Relaxed structures from a DFT study of an O vacancy near the interface of amorphous Al2O3 on amorphous InGaZnO4

They can include metastable forms and reference structures, such as a clean host or a free molecule. Learned potentials proposed many of the starting structures, and made any amorphous part.

A reaction's end (Al52Ga20H2In20O157Zn20), relaxed in r2SCAN:
271
Lattice="11 0 0 0 11 0 0 0 25.6374" pbc="T T T"
O 7.58 9.484 0.222
O 0.282 9.916 0.237
Ga 8.31 3.76 0.311
In 2.579 3.955 0.499
Zn 6.946 0.254 0.68
Zn 3.554 0.544 0.685
O 5.712 7.197 0.67
Ga 5.7 5.309 1.077
O 8.972 5.337 1.099
In 3.584 7.522 1.092
O 1.393 7.721 1.135
In 9.415 9.087 1.055
O 5.843 3.233 1.172
In 10.954 6.142 1.169
O 3.845 5.392 1.324
O 9.097 2.671 1.605
Zn 0.003 2.895 1.639
O 3.345 9.825 1.62
O 0.413 0.969 1.739
O 3.082 2.204 1.652
Zn 1.466 9.643 1.84
O 0.941 4.478 2.181
O 5.831 0.295 2.353
O 9.647 7.545 2.545
O 8.8 10.604 2.46
Ga 5.804 2.126 2.572
O 6.398 5.564 2.867
Zn 8.445 5.822 2.959
Ga 10.372 0.307 3.088
O 4.296 7.704 3.106
Ga 2.846 2.033 3.45
Zn 8.868 2.891 3.506
O 0.4 9.729 3.496
In 4.268 9.884 3.521
O 1.062 6.719 3.71
O 7.169 2.113 3.817
O 4.601 2.694 3.89
Zn 4.988 4.705 3.963
Ga 1.34 4.879 3.981
Ga 10.741 7.977 3.982
In 7.386 10.932 4.122
O 2.914 0.379 4.206
O 9.374 4.566 4.255
Zn 2.881 7.119 4.296
In 6.03 7.331 4.316
O 1.617 3.014 4.356
O 10.105 1.473 4.485
O 6.039 9.396 4.456
O 3.211 5.185 4.582
O 7.924 6.894 5.021
Zn 1.589 10.18 5.038
O 2.943 8.829 5.154
Ga 5.734 2.45 5.494
O 6.182 4.26 5.527
O 8.761 10.074 5.49
Zn 0.139 2.966 5.668
O 10.664 8.13 5.783
O 6.595 0.914 5.926
O 0.867 4.935 5.923
In 8.316 4.986 5.976
O 5.014 6.845 6.131
In 2.802 4.095 6.426
In 9.771 0.566 6.487
O 4.157 2.386 6.586
In 8.673 8.242 6.598
O 0.817 10.768 6.72
Zn 0.308 6.558 6.792
Zn 2.753 0.952 7.027
O 9.72 2.668 7.015
In 3.813 8.274 6.995
O 1.509 2.551 7.178
O 4.167 10.404 7.241
Zn 5.684 5.415 7.324
O 9.414 6.307 7.399
In 6.398 10.815 7.635
O 1.731 7.7 7.688
O 7.432 4.437 7.796
O 7.041 8.802 7.793
Ga 0.805 9.316 7.896
O 8.453 0.427 8.145
O 4.037 4.538 8.09
In 8.089 2.562 8.531
Ga 4.434 2.695 8.546
O 6.09 1.874 8.641
O 10.118 9.065 8.644
In 0.229 3.09 8.783
Zn 8.526 5.534 9.03
O 3.333 1.186 9.06
O 4.152 8.391 9.111
Ga 3.907 10.299 9.126
O 5.917 6.161 9.21
O 1.978 9.863 9.287
O 10.923 1.156 9.511
O 9.432 3.834 9.657
In 6.268 8.184 9.665
Zn 2.184 7.781 9.814
O 5.726 10.406 9.752
O 1.681 3.919 9.999
In 9.367 10.938 10.016
Zn 1.637 0.593 10.052
Ga 4.627 5.241 10.12
Ga 9.956 7.902 10.144
O 8.279 7.081 10.224
O 0.413 6.854 10.345
O 4.52 3.387 10.368
Zn 6.122 1.223 10.565
O 8.066 1.518 10.576
O 3.22 6.37 10.723
Ga 2.866 3.028 11.182
O 9.723 9.36 11.312
H 1.932 8.751 11.492
In 1.148 5.313 11.605
O 2.177 1.413 11.665
In 9.195 2.836 11.734
O 5.494 5.741 11.945
Zn 7.545 6.241 11.943
Ga 4.334 7.191 12.011
O 5.724 8.459 11.969
H 3.466 10.069 12.24
O 5.291 1.263 12.262
O 10.982 3.628 12.278
O 8.17 4.532 12.419
O 2.809 4.236 12.543
O 10.091 1.035 12.712
Zn 4.907 10.413 12.678
Ga 0.909 1.267 12.98
Ga 9.742 8.93 13.118
Ga 2.163 9.081 13.086
O 8.232 7.754 13.168
Zn 4.38 4.726 13.414
O 3.27 7.471 13.415
O 0.425 8.247 13.521
Ga 6.004 2.037 13.715
O 0.564 5.604 13.65
O 7.842 2.19 13.78
Ga 6.638 8.421 13.752
O 1.446 10.708 13.808
O 5.926 3.836 14.075
Al 0.085 3.974 14.079
Al 7.803 4.075 14.08
O 6.279 10.191 14.087
O 0.973 2.457 14.338
O 9.44 9.923 14.615
Al 0.586 6.956 14.702
In 9.341 1.042 14.784
O 9.46 3.811 14.864
O 7.483 5.592 15.046
O 3.079 9.237 15.074
O 5.713 7.606 15.207
O 4.123 5.701 15.26
Al 3.621 7.541 15.271
O 5.349 1.445 15.383
Al 1.894 10.425 15.521
O 1.986 6.763 15.707
O 10.187 7.212 15.723
Al 6.209 10.927 15.701
O 3.094 3.381 15.807
Al 5.82 5.68 15.791
Al 1.425 2.49 16.076
O 0.698 4.247 16.061
Al 2.473 5.039 16.051
Al 8.602 6.5 16.126
Al 9.815 8.976 16.095
O 7.845 0.308 16.239
O 2.239 0.945 16.282
Al 4.61 2.748 16.415
O 8.155 8.268 16.358
O 0.461 9.682 16.353
O 10.531 1.861 16.48
Al 9.817 3.56 16.672
O 5.726 4.115 16.787
O 5.525 9.749 16.799
Al 6.489 8.214 16.933
O 8.061 2.802 17.248
O 8.924 5.121 17.221
O 6.674 6.388 17.346
O 3.972 7.657 17.279
Al 7.267 4.315 17.632
Al 7.901 1.148 17.789
O 2.537 5.203 17.829
O 2.744 10.167 17.775
O 4.298 1.916 17.923
Al 4.188 9.301 17.852
O 1.555 2.562 18.042
Al 2.641 1.024 18.134
Al 1.004 9.591 18.054
Al 2.738 6.87 18.314
O 10.335 3.505 18.493
O 1.372 7.944 18.528
O 10.181 9.095 18.527
Al 10.891 1.78 18.637
Al 1.171 4.296 18.621
O 6.483 0.528 18.65
O 6.732 8.489 18.716
O 0.854 0.199 18.833
O 9.32 0.818 18.774
O 0.132 5.74 18.883
Al 9.467 5.043 19.198
Al 7.205 6.783 19.15
Al 10.705 7.437 19.248
O 7.455 4.745 19.339
O 8.948 6.832 19.307
Al 5.114 1.512 19.475
O 4.56 9.343 19.645
Al 9.487 10.294 19.65
Al 6.383 9.964 19.793
O 3.335 0.902 19.901
O 3.454 6.743 19.934
O 1.89 4.237 20.33
O 0.453 1.917 20.445
O 5.946 6.392 20.352
O 5.985 2.804 20.456
O 7.998 10.159 20.507
Al 0.977 0.199 20.716
Al 4.843 7.768 20.742
Al 6.152 4.627 20.789
O 5.572 0.353 20.884
O 9.768 4.713 20.933
O 2.072 9.758 20.856
Al 3.759 10.48 20.946
Al 2.95 5.477 21.048
O 0.111 7.483 20.982
O 10.448 10.365 21.084
Al 1.305 3.002 21.471
O 6.202 8.775 21.474
O 4.378 4.581 21.639
Al 6.597 1.662 21.821
Al 0.052 5.79 21.797
Al 1.665 8.172 21.767
O 3.613 8.226 22.015
O 1.82 6.277 22.147
Al 7.594 9.615 22.14
O 8.266 2.344 22.252
O 7.191 4.858 22.303
Al 8.876 4.196 22.385
O 1.003 0.469 22.537
O 2.694 2.461 22.506
O 0.435 3.977 22.629
O 3.871 10.932 22.763
Al 4.144 3.378 22.92
Al 10.612 10.241 22.872
O 6.991 0.105 23.012
O 9.063 9.081 22.998
O 5.612 2.405 23.13
O 9.789 5.947 23.082
Al 2.473 0.856 23.309
O 0.768 8.851 23.275
O 5.031 6.435 23.63
Al 4.15 7.905 23.642
Al 6.588 5.76 23.713
Al 5.352 10.829 23.746
Al 9.285 7.466 23.766
Al 8.707 1.726 23.873
O 10.003 0.536 24.19
O 9.319 3.547 24.206
O 7.587 7.167 24.2
Al 0.108 3.94 24.326
O 5.364 9.124 24.257
O 4.063 3.483 24.689
O 2.837 8.055 24.778
O 2.155 0.537 24.972
Al 5.717 2.65 25.023
Al 1.051 8.395 25.014
O 6.705 4.612 25.102
O 5.2 0.814 25.233
O 7.507 1.958 25.184
O 1 5.155 25.213
O 10.271 7.664 25.235
Al 6.564 8.224 25.206
O 0.593 2.582 25.343
Al 0.447 0.749 25.502

A reaction's end (Al52Ga20H2In20O157Zn20), relaxed in r2SCAN:
271
Lattice="11 0 0 0 11 0 0 0 25.6374" pbc="T T T"
O 7.58 9.499 0.201
O 0.286 9.93 0.218
Ga 8.294 3.777 0.308
In 2.568 3.958 0.502
O 5.688 7.193 0.62
Zn 6.981 0.274 0.704
Zn 3.56 0.553 0.694
In 9.417 9.105 1.04
Ga 5.688 5.311 1.064
O 8.963 5.354 1.074
In 3.571 7.531 1.085
O 1.39 7.736 1.118
O 5.845 3.245 1.154
In 10.95 6.156 1.168
O 3.835 5.4 1.306
O 9.088 2.681 1.585
Zn 10.99 2.905 1.643
O 3.337 9.835 1.611
O 0.407 0.98 1.73
O 3.081 2.21 1.651
Zn 1.459 9.655 1.838
O 0.943 4.486 2.159
O 5.821 0.309 2.342
O 8.781 10.639 2.415
O 9.643 7.561 2.513
Ga 5.781 2.142 2.559
O 6.392 5.565 2.838
Zn 8.444 5.835 2.944
Ga 10.357 0.318 3.075
O 4.286 7.714 3.086
Ga 2.829 2.037 3.451
Zn 8.858 2.897 3.493
O 0.388 9.744 3.486
In 4.253 9.899 3.517
O 1.05 6.734 3.678
O 7.152 2.14 3.798
O 4.582 2.716 3.874
Zn 4.973 4.728 3.95
Ga 1.324 4.894 3.963
Ga 10.723 7.988 3.96
In 7.366 10.946 4.098
O 2.895 0.391 4.231
O 9.4 4.57 4.223
O 1.606 3.034 4.343
Zn 2.865 7.139 4.279
In 6.037 7.337 4.276
O 10.098 1.489 4.465
O 6.025 9.401 4.453
O 3.198 5.212 4.572
O 7.946 6.897 4.957
Zn 1.563 10.162 5.05
O 2.957 8.847 5.144
O 8.759 10.085 5.443
Ga 5.726 2.468 5.462
O 6.169 4.276 5.513
Zn 0.114 2.992 5.642
O 10.67 8.161 5.761
O 6.548 0.913 5.881
O 0.847 4.955 5.9
In 8.325 4.998 5.94
O 5.065 6.838 6.12
In 2.782 4.127 6.411
In 9.786 0.555 6.458
In 8.654 8.256 6.543
O 4.128 2.405 6.558
Zn 0.284 6.58 6.748
O 0.865 10.77 6.78
In 3.9 8.309 6.945
Zn 2.717 0.954 6.971
O 9.729 2.655 7.015
O 1.501 2.575 7.163
Zn 5.702 5.386 7.293
O 4.185 10.423 7.304
O 9.398 6.337 7.378
O 1.759 7.705 7.643
In 6.368 10.857 7.614
O 7.449 4.424 7.766
O 7.023 8.858 7.776
Ga 0.841 9.322 7.967
O 8.425 0.438 8.108
O 4.037 4.53 8.133
In 8.089 2.561 8.5
Ga 4.37 2.658 8.49
O 6.05 1.862 8.586
O 10.143 9.064 8.679
In 0.215 3.077 8.753
O 3.246 1.19 9.049
Zn 8.541 5.526 8.999
O 4.2 8.363 9.092
O 5.974 6.097 9.221
Ga 3.872 10.286 9.177
O 1.985 9.78 9.461
Zn 2.277 7.542 9.568
In 6.334 8.127 9.604
O 10.823 1.208 9.656
O 9.439 3.838 9.66
Zn 1.554 0.603 10.007
O 1.697 3.86 10.012
Ga 4.641 5.169 10.049
O 5.561 10.48 10.044
In 9.271 10.881 9.974
Ga 10.016 7.89 10.167
O 8.347 7.041 10.255
O 4.551 3.303 10.385
O 0.537 6.916 10.432
Zn 6.015 1.522 10.554
O 7.993 1.524 10.579
O 3.264 6.316 10.707
Ga 2.868 2.958 11.19
O 9.788 9.354 11.342
In 1.129 5.24 11.585
O 2.193 1.319 11.693
In 9.232 2.787 11.672
Zn 7.61 6.184 11.939
H 3.344 9.882 11.888
O 5.524 5.724 11.984
Ga 4.371 7.154 11.966
O 5.734 8.446 12.043
H 3.118 10.605 12.016
Zn 5.567 10.387 12.143
O 5.218 1.249 12.304
O 0.025 3.518 12.289
O 8.194 4.46 12.431
O 2.807 4.193 12.546
O 10.1 0.997 12.798
Ga 0.91 1.258 13.014
Ga 9.718 8.935 13.122
O 8.251 7.72 13.202
O 3.286 7.621 13.331
Zn 4.409 4.668 13.362
O 0.455 8.214 13.505
O 0.454 5.568 13.605
Ga 2.113 9.041 13.56
Ga 5.962 1.986 13.767
O 7.795 2.127 13.828
Ga 6.662 8.382 13.812
O 1.571 10.745 13.943
O 5.916 3.799 14.111
Al 0.075 3.92 14.082
Al 7.805 4.005 14.081
O 6.377 10.179 14.065
O 1.007 2.437 14.374
O 9.498 9.898 14.643
Al 0.536 6.875 14.692
In 9.334 1.029 14.817
O 9.458 3.729 14.878
O 7.495 5.555 15.034
O 4.136 5.692 15.23
O 5.702 7.582 15.233
O 3.081 9.194 15.199
Al 3.681 7.496 15.332
O 5.343 1.401 15.442
O 2 6.742 15.608
O 10.188 7.198 15.742
Al 1.975 10.455 15.747
Al 6.24 10.89 15.688
O 3.11 3.391 15.831
Al 5.836 5.617 15.771
O 0.704 4.265 16.037
Al 2.477 5.035 16.045
Al 1.435 2.518 16.109
Al 8.589 6.479 16.131
Al 9.826 8.965 16.129
O 7.866 0.266 16.27
O 2.301 1.017 16.351
O 8.153 8.253 16.355
O 0.472 9.682 16.401
O 10.561 1.855 16.526
Al 4.605 2.723 16.451
Al 9.801 3.533 16.692
O 5.726 4.093 16.801
O 5.521 9.72 16.782
Al 6.494 8.191 16.948
O 8.917 5.098 17.215
O 8.057 2.774 17.259
O 6.684 6.365 17.336
O 3.959 7.636 17.293
Al 7.268 4.29 17.646
O 2.731 10.154 17.708
Al 7.893 1.122 17.811
O 2.517 5.224 17.82
Al 4.191 9.292 17.857
O 4.296 1.939 17.98
O 1.556 2.596 18.075
Al 0.988 9.581 18.115
Al 2.641 1.062 18.195
Al 2.741 6.864 18.359
O 10.323 3.505 18.505
O 1.373 7.933 18.548
Al 10.886 1.784 18.641
Al 1.166 4.31 18.644
O 10.18 9.091 18.554
O 6.469 0.499 18.654
O 6.724 8.469 18.719
O 0.879 0.215 18.835
O 9.322 0.809 18.786
O 0.118 5.741 18.875
Al 9.46 5.033 19.213
Al 7.199 6.761 19.155
O 7.46 4.731 19.344
O 8.94 6.824 19.305
Al 10.692 7.425 19.267
Al 5.118 1.488 19.508
O 4.545 9.327 19.636
Al 9.475 10.293 19.674
Al 6.373 9.943 19.809
O 3.329 0.866 19.924
O 3.458 6.732 19.964
O 1.88 4.255 20.345
O 5.938 6.37 20.344
O 0.45 1.925 20.449
O 5.999 2.782 20.463
O 7.989 10.151 20.515
Al 0.976 0.21 20.73
Al 6.147 4.606 20.798
Al 4.85 7.749 20.761
O 2.041 9.745 20.828
O 5.568 0.328 20.893
O 9.772 4.709 20.943
O 0.103 7.471 20.992
Al 3.743 10.429 20.979
Al 2.951 5.472 21.082
O 10.445 10.379 21.092
Al 1.299 3.009 21.481
O 6.209 8.758 21.456
O 4.377 4.555 21.629
Al 6.606 1.644 21.836
Al 0.057 5.785 21.823
Al 1.65 8.18 21.775
O 3.615 8.294 21.999
O 1.831 6.299 22.163
Al 7.586 9.609 22.153
O 8.267 2.341 22.252
O 7.185 4.859 22.296
Al 8.867 4.202 22.393
O 1.01 0.472 22.537
O 2.691 2.463 22.498
O 0.452 4.002 22.637
O 3.864 10.937 22.772
Al 4.143 3.366 22.923
Al 10.607 10.253 22.884
O 6.982 0.099 23.008
O 9.063 9.085 22.994
O 5.607 2.392 23.127
O 9.776 5.95 23.083
Al 2.473 0.868 23.319
O 0.765 8.864 23.268
O 5.019 6.455 23.527
Al 4.147 7.928 23.63
Al 6.57 5.775 23.697
Al 9.276 7.469 23.768
Al 5.348 10.844 23.759
Al 8.72 1.746 23.879
O 10.005 0.547 24.182
O 9.32 3.558 24.192
O 7.571 7.181 24.178
O 5.365 9.133 24.24
Al 0.105 3.957 24.334
O 4.057 3.486 24.683
O 2.833 8.062 24.758
O 2.158 0.555 24.976
Al 5.714 2.652 25.021
Al 1.048 8.405 25.009
O 6.689 4.623 25.075
O 5.2 0.825 25.238
O 7.506 1.968 25.172
O 0.997 5.176 25.204
O 10.271 7.676 25.22
Al 6.563 8.241 25.2
O 0.59 2.594 25.335
Al 0.451 0.762 25.508

A reaction's end (Al52Ga20H2In20O157Zn20), relaxed in r2SCAN:
271
Lattice="11 0 0 0 11 0 0 0 25.6374" pbc="T T T"
O 7.574 9.481 0.228
O 0.286 9.92 0.229
Ga 8.298 3.769 0.31
In 2.57 3.962 0.485
Zn 6.946 0.26 0.658
Zn 3.553 0.555 0.684
O 5.696 7.192 0.659
In 9.419 9.092 1.049
Ga 5.693 5.308 1.075
O 8.951 5.347 1.105
In 3.568 7.513 1.099
O 1.383 7.724 1.136
O 5.845 3.237 1.166
In 10.938 6.145 1.164
O 3.838 5.388 1.32
O 3.086 2.221 1.635
O 9.106 2.674 1.583
Zn 0.011 2.902 1.636
O 3.364 9.816 1.585
O 0.426 0.977 1.729
Zn 1.485 9.659 1.824
O 0.935 4.494 2.181
O 5.847 0.298 2.339
O 8.826 10.609 2.446
O 9.683 7.551 2.54
Ga 5.826 2.129 2.567
O 6.394 5.56 2.858
Zn 8.452 5.837 2.976
Ga 10.398 0.302 3.081
O 4.292 7.705 3.106
Ga 2.861 2.04 3.432
Zn 8.887 2.889 3.485
O 0.446 9.744 3.497
In 4.3 9.885 3.479
O 1.125 6.741 3.729
O 7.194 2.108 3.805
O 4.617 2.688 3.883
Zn 5 4.696 3.958
Ga 1.379 4.893 3.969
Ga 10.797 7.992 3.958
O 2.936 0.369 4.132
In 7.402 10.933 4.098
O 9.398 4.553 4.247
O 1.647 3.024 4.348
In 6.032 7.325 4.301
Zn 2.927 7.137 4.374
O 6.066 9.388 4.426
O 10.139 1.484 4.462
O 3.236 5.189 4.589
O 7.942 6.863 4.955
Zn 1.647 10.216 5.041
O 3.015 8.877 5.184
O 8.806 10.079 5.431
Ga 5.721 2.435 5.498
O 6.187 4.245 5.523
Zn 0.149 2.984 5.649
O 10.69 8.131 5.761
O 6.579 0.891 5.9
O 0.883 4.928 5.903
In 8.324 4.968 5.954
O 5.021 6.854 6.125
In 9.812 0.563 6.442
In 2.811 4.073 6.417
In 8.695 8.23 6.512
O 4.16 2.368 6.596
Zn 0.323 6.55 6.749
O 0.848 10.76 6.727
O 9.738 2.656 6.996
In 3.906 8.352 7.013
Zn 2.755 0.941 7.172
O 1.507 2.538 7.168
Zn 5.68 5.402 7.307
O 9.427 6.303 7.362
O 4.192 10.442 7.433
O 1.765 7.689 7.631
O 7.022 8.747 7.631
In 6.42 10.798 7.616
O 7.446 4.433 7.774
Ga 0.82 9.304 7.895
O 8.482 0.424 8.082
O 4.042 4.544 8.077
In 8.11 2.555 8.481
O 6.102 1.872 8.634
Ga 4.445 2.713 8.553
O 10.115 9.047 8.622
In 0.262 3.034 8.8
Zn 8.562 5.52 8.998
O 3.317 1.258 9.131
O 4.238 8.369 9.126
O 5.964 6.124 9.212
O 1.945 9.757 9.334
Ga 4.002 10.281 9.378
In 6.37 8.145 9.544
O 10.972 1.108 9.553
O 9.449 3.817 9.623
Zn 2.255 7.686 9.627
O 6.051 10.328 9.727
In 9.368 10.902 9.935
O 1.712 3.914 9.982
Ga 9.999 7.907 10.137
Zn 1.667 0.477 10.15
Ga 4.673 5.256 10.169
O 8.322 7.073 10.208
O 4.566 3.41 10.374
O 0.5 6.936 10.401
Zn 6.185 1.244 10.524
O 8.114 1.504 10.542
O 3.216 6.389 10.718
H 3.863 10.447 11.012
Ga 2.892 2.982 11.136
O 9.742 9.37 11.3
In 1.226 5.33 11.586
O 2.168 1.407 11.728
In 9.188 2.839 11.695
H 2.391 9.287 11.8
Zn 7.531 6.242 11.94
O 5.488 5.808 11.954
Ga 4.269 7.214 12.045
O 5.597 8.524 12.064
O 5.3 1.281 12.214
O 10.953 3.701 12.18
Zn 5.077 10.396 12.289
O 8.155 4.526 12.411
O 2.843 4.22 12.488
O 10.111 1.128 12.786
Ga 0.933 1.298 13.075
O 8.157 7.784 13.132
Ga 9.691 8.919 13.092
Ga 2.072 9.093 13.302
Zn 4.339 4.742 13.451
O 3.203 7.38 13.463
O 0.386 8.216 13.512
Ga 5.972 2.031 13.713
O 0.629 5.573 13.684
O 7.81 2.201 13.81
Ga 6.58 8.457 13.784
Al 0.001 3.981 13.936
O 5.895 3.836 14.048
O 1.389 10.766 13.968
Al 7.775 4.078 14.076
O 6.226 10.235 14.055
O 0.998 2.601 14.348
O 9.41 9.915 14.581
Al 0.564 6.927 14.722
In 9.307 1.039 14.799
O 9.468 3.871 14.851
O 7.445 5.599 15.038
O 3.016 9.223 15.046
O 5.673 7.623 15.224
O 4.106 5.699 15.306
Al 3.601 7.519 15.296
O 5.311 1.462 15.384
O 10.138 7.199 15.694
Al 1.893 10.441 15.667
Al 6.169 10.939 15.679
O 3.062 3.407 15.842
Al 5.803 5.683 15.822
O 1.951 6.771 15.754
Al 1.382 2.528 16.109
Al 2.458 5.056 16.11
Al 8.556 6.494 16.14
Al 9.778 8.969 16.051
O 7.813 0.282 16.235
O 2.231 1.004 16.312
O 0.682 4.267 16.344
O 10.514 1.873 16.43
Al 4.576 2.755 16.432
O 8.126 8.276 16.353
O 0.404 9.672 16.392
Al 9.826 3.574 16.678
O 5.715 4.11 16.794
O 5.483 9.769 16.79
Al 6.459 8.237 16.938
O 8.045 2.771 17.223
O 8.881 5.107 17.22
O 6.654 6.411 17.343
O 3.947 7.68 17.284
Al 7.257 4.267 17.642
O 2.685 10.154 17.684
Al 7.886 1.126 17.785
O 4.276 1.922 17.94
O 2.576 5.224 17.878
Al 4.157 9.323 17.86
O 1.516 2.545 18.102
Al 0.938 9.576 18.099
Al 2.608 1.043 18.159
Al 2.731 6.892 18.341
O 10.267 3.48 18.524
Al 1.118 4.321 18.519
O 1.354 7.942 18.561
O 10.161 9.083 18.595
O 6.465 0.522 18.655
Al 10.871 1.789 18.714
O 6.71 8.503 18.716
O 9.309 0.804 18.773
O 0.078 5.745 18.846
O 0.843 0.193 18.863
Al 7.176 6.787 19.145
Al 9.434 5.032 19.213
O 7.428 4.728 19.338
O 8.911 6.823 19.326
Al 10.671 7.424 19.272
Al 5.096 1.501 19.485
O 4.528 9.348 19.64
Al 9.463 10.295 19.681
Al 6.361 9.966 19.804
O 3.318 0.871 19.899
O 3.441 6.767 19.959
O 1.831 4.266 20.303
O 5.926 6.389 20.346
O 0.421 1.902 20.494
O 5.97 2.793 20.458
O 7.971 10.172 20.525
Al 0.956 0.187 20.749
Al 6.129 4.62 20.784
Al 4.827 7.764 20.755
O 5.551 0.346 20.891
O 9.752 4.71 20.945
O 2.043 9.744 20.858
Al 2.922 5.47 21.029
O 0.092 7.459 20.999
Al 3.734 10.456 20.966
O 10.42 10.369 21.114
Al 1.293 3.028 21.453
O 6.187 8.773 21.468
O 4.353 4.571 21.614
Al 6.584 1.655 21.824
Al 0.05 5.774 21.814
Al 1.649 8.161 21.776
O 3.606 8.266 22.021
O 1.824 6.28 22.155
Al 7.574 9.613 22.152
O 8.251 2.342 22.253
O 7.169 4.858 22.297
Al 8.851 4.197 22.388
O 2.678 2.463 22.486
O 0.996 0.442 22.564
O 0.442 3.994 22.633
O 3.855 10.939 22.771
Al 4.128 3.378 22.907
Al 10.595 10.233 22.896
O 6.972 0.103 23.017
O 9.043 9.078 23.01
O 5.598 2.409 23.125
O 9.778 5.938 23.096
Al 2.463 0.87 23.314
O 0.747 8.835 23.28
O 5.014 6.437 23.596
Al 4.138 7.91 23.643
Al 6.569 5.764 23.706
Al 9.272 7.46 23.77
Al 5.336 10.83 23.751
Al 8.702 1.732 23.875
O 9.988 0.537 24.2
O 9.309 3.549 24.2
O 7.571 7.166 24.197
Al 0.095 3.951 24.324
O 5.356 9.125 24.257
O 4.051 3.49 24.676
O 2.826 8.046 24.778
O 2.154 0.555 24.977
Al 5.708 2.659 25.015
Al 1.044 8.389 25.016
O 6.691 4.613 25.09
O 5.194 0.822 25.23
O 7.497 1.963 25.179
O 0.986 5.166 25.211
O 10.258 7.665 25.237
Al 6.556 8.226 25.209
O 0.587 2.592 25.333
Al 0.444 0.757 25.499
